Relaxed structures: Fe13Ir3

One point defect at a time was put into Fe13Ir3: Fe vacancy (site 2 of 4); Ir vacancy (site 2 of 3). The perfect cell has 32 atoms. Its lattice was held, and the atoms relaxed.

A neutral Fe vacancy (site 2 of 4) in Fe13Ir3 (P4/mmm), 32-atom cell, spin-polarized, relaxed in r2SCAN:
{"group": "Fmmm", "cell": {"a": 11.666, "b": 11.698, "c": 11.698}, "sites": [["Fe", "4a", 0, 0, 0], ["Fe", "8c", 0, 0.25, 0.25], ["Fe", "8d", 0.25, 0, 0.25], ["Fe", "8f", 0.25, 0.25, 0.25], ["Fe", "8g", 0.2464, 0, 0], ["Fe", "32p", 0.1226, 0.1195, 0.378], ["Fe", "32p", 0.1276, 0.1244, 0.1271], ["Ir", "8e", 0.25, 0.25, 0], ["Ir", "8h", 0, 0.2476, 0], ["Ir", "8i", 0, 0, 0.2478]]}

A neutral Fe vacancy (site 2 of 4) in Fe13Ir3 (P4/mmm), 32-atom cell, spin-polarized, relaxed in PBEsol:
{"group": "Fmmm", "cell": {"a": 11.492, "b": 11.525, "c": 11.525}, "sites": [["Fe", "4a", 0, 0, 0], ["Fe", "8c", 0, 0.25, 0.25], ["Fe", "8d", 0.25, 0, 0.25], ["Fe", "8f", 0.25, 0.25, 0.25], ["Fe", "8g", 0.2486, 0, 0], ["Fe", "32p", 0.1245, 0.1204, 0.376], ["Fe", "32p", 0.1279, 0.1234, 0.1274], ["Ir", "8e", 0.25, 0.25, 0], ["Ir", "8h", 0, 0.2486, 0], ["Ir", "8i", 0, 0, 0.2491]]}

A neutral Ir vacancy (site 2 of 3) in Fe13Ir3 (P4/mmm), 32-atom cell, spin-polarized, relaxed in r2SCAN:
{"group": "I4/mmm", "cell": {"a": 8.272, "c": 11.666}, "sites": [["Fe", "4c", 0, 0.5, 0], ["Fe", "8f", 0.25, 0.25, 0.25], ["Fe", "8h", 0.2473, 0.2473, 0], ["Fe", "16n", 0, 0.2407, 0.3826], ["Fe", "16n", 0, 0.2551, 0.1246], ["Ir", "2a", 0, 0, 0], ["Ir", "4d", 0, 0.5, 0.25], ["Ir", "4e", 0, 0, 0.2483]]}

A neutral Ir vacancy (site 2 of 3) in Fe13Ir3 (P4/mmm), 32-atom cell, spin-polarized, relaxed in PBEsol:
{"group": "I4/mmm", "cell": {"a": 8.149, "c": 11.492}, "sites": [["Fe", "4c", 0, 0.5, 0], ["Fe", "8f", 0.25, 0.25, 0.25], ["Fe", "8h", 0.2493, 0.2493, 0], ["Fe", "16n", 0, 0.2425, 0.3824], ["Fe", "16n", 0, 0.2559, 0.1232], ["Ir", "2a", 0, 0, 0], ["Ir", "4d", 0, 0.5, 0.25], ["Ir", "4e", 0, 0, 0.2479]]}
